Computed properties of HgZnGaAs2 (P2/m)

This crystal was built from AgZnGaAs2 (P2/m; itself a randomly generated crystal) by replacing Ag by Hg.

How was it computed?
Structure relaxed by PBE in the program VASP. Relaxed separately: the machine-learned potential PET-MAD-S 1.6.

Computing times, on virtual CPUs of a shared server
Method | k-points | One run
PBE (VASP) | 9×10×6 | 3.3 min on 1 CPU
r2SCAN (VASP) | 9×10×6 | 4.9 min on 6 CPUs
PET-MAD-S 1.6 | n/a | under 1 s on 1 CPU
One run is the wall time to compute the 5-atom cell from scratch, at fixed geometry with those k-points, plus any analysis of its bands, orbitals and charges, which differs between methods.

The cell's proportions changed by 62% as it relaxed. A machine-learned potential finds that this structure, once disturbed, distorts and gains at least 37 meV per atom. The density of states is a broadened average over interpolated bands, and can be 20% or more from the value at the Fermi level itself.

What does the calculation predict?
Formation energy (eV/atom): PBE gives 0.096, PET-MAD-S 1.6 gives 0.117
Volume per atom (Å³): PBE gives 22.24, PET-MAD-S 1.6 gives 21.11
Density of states at E_F (states/eV per atom): PBE gives 0.36

It has no band gap in PBE. Local-orbital LDA in the program SIESTA has no result, as its relaxation didn't settle in 14 steps.

What is known of its stability?
At 0 K, PET-MAD-S 1.6 finds it unstable against strain. In PBE it is unstable against its elements.

Where are the atoms?
The crystal is monoclinic (P2/m). Its primitive cell in extended XYZ format, in Å:
5
Lattice="5.7849 0 -0.2034 0 3.6683 0 -1.2687 0 5.2852" pbc="T T T"
Zn -0.634 0 2.643
Ga 2.892 0 -0.102
As -0.328 1.834 4.469
As 4.844 1.834 0.613
Hg 2.258 1.834 2.541